Relaxed structures from a DFT study of perovskite CaTiO3; (110) film at 0% biaxial strain

They can include metastable forms, forms that only their symmetry keeps from distorting, and reference structures, such as a clean host or a free molecule. Many lattices were held, and may come from another functional. Learned potentials proposed many of the starting structures, and made any amorphous part.

A crystal, started in the perovskite structure (CaTiO3), loosely relaxed in PBEsol while clamped as a (110) film:
{"group": "Pnma", "cell": {"a": 5.379, "b": 7.607, "c": 5.355}, "sites": [["Ca", "4c", 0.041, 0.75, 0.9921], ["O", "4c", 0.019, 0.25, 0.5788], ["O", "8d", 0.2086, 0.0413, 0.2086], ["Ti", "4b", 0, 0, 0.5]]}

A crystal, started in the perovskite structure (CaTiO3), loosely relaxed in PBEsol while clamped as a (110) film:
{"group": "Pmn2_1", "cell": {"a": 7.607, "b": 5.417, "c": 5.379}, "sites": [["Ca", "2a", 0, 0.2096, 0.5109], ["Ca", "2a", 0, 0.7075, 0.9948], ["O", "2a", 0, 0.2698, 0.0849], ["O", "2a", 0, 0.7693, 0.4273], ["O", "4b", 0.2084, 0.4597, 0.7169], ["O", "4b", 0.2087, 0.9598, 0.7975], ["Ti", "4b", 0.249, 0.2486, 0.9992]]}

A crystal, started in the perovskite structure (CaTiO3), relaxed in PBEsol while clamped as a (110) film:
{"group": "P-1", "cell": {"a": 5.36, "b": 5.406, "c": 7.593, "alpha": 90.32, "beta": 90.36, "gamma": 90.08}, "sites": [["Ca", "2i", 0.0086, 0.5419, 0.7496], ["Ca", "2i", 0.4916, 0.042, 0.7506], ["O", "2i", 0.0792, 0.0199, 0.2502], ["O", "2i", 0.2092, 0.2904, 0.9581], ["O", "2i", 0.2095, 0.2906, 0.5417], ["O", "2i", 0.2905, 0.7903, 0.5415], ["O", "2i", 0.2908, 0.7907, 0.9587], ["O", "2i", 0.4207, 0.5192, 0.2498], ["Ti", "1a", 0, 0, 0], ["Ti", "1b", 0, 0, 0.5], ["Ti", "1e", 0.5, 0.5, 0], ["Ti", "1h", 0.5, 0.5, 0.5]]}

A crystal, started in the perovskite structure (CaTiO3), relaxed in r2SCAN+rVV10 while clamped as a (110) film:
{"group": "P-1", "cell": {"a": 5.37, "b": 5.409, "c": 7.605, "alpha": 90.28, "beta": 90.31, "gamma": 90.07}, "sites": [["Ca", "2i", 0.0078, 0.5401, 0.7497], ["Ca", "2i", 0.4923, 0.0401, 0.7505], ["O", "2i", 0.0773, 0.0187, 0.2501], ["O", "2i", 0.2093, 0.2902, 0.9593], ["O", "2i", 0.2096, 0.2903, 0.5405], ["O", "2i", 0.2904, 0.7901, 0.5404], ["O", "2i", 0.2907, 0.7904, 0.9598], ["O", "2i", 0.4226, 0.5181, 0.2499], ["Ti", "1a", 0, 0, 0], ["Ti", "1b", 0, 0, 0.5], ["Ti", "1e", 0.5, 0.5, 0], ["Ti", "1h", 0.5, 0.5, 0.5]]}

A crystal, started in the perovskite structure (CaTiO3), relaxed in LDA while clamped as a (110) film:
{"group": "P-1", "cell": {"a": 5.307, "b": 5.357, "c": 7.516, "alpha": 90.36, "beta": 90.4, "gamma": 90.1}, "sites": [["Ca", "2i", 0.0093, 0.5443, 0.7496], ["Ca", "2i", 0.491, 0.0444, 0.7507], ["O", "2i", 0.0817, 0.0208, 0.2502], ["O", "2i", 0.2079, 0.2915, 0.9567], ["O", "2i", 0.2084, 0.2918, 0.5431], ["O", "2i", 0.2917, 0.7914, 0.5428], ["O", "2i", 0.2921, 0.7919, 0.9574], ["O", "2i", 0.4183, 0.5201, 0.2498], ["Ti", "1a", 0, 0, 0], ["Ti", "1b", 0, 0, 0.5], ["Ti", "1e", 0.5, 0.5, 0], ["Ti", "1h", 0.5, 0.5, 0.5]]}
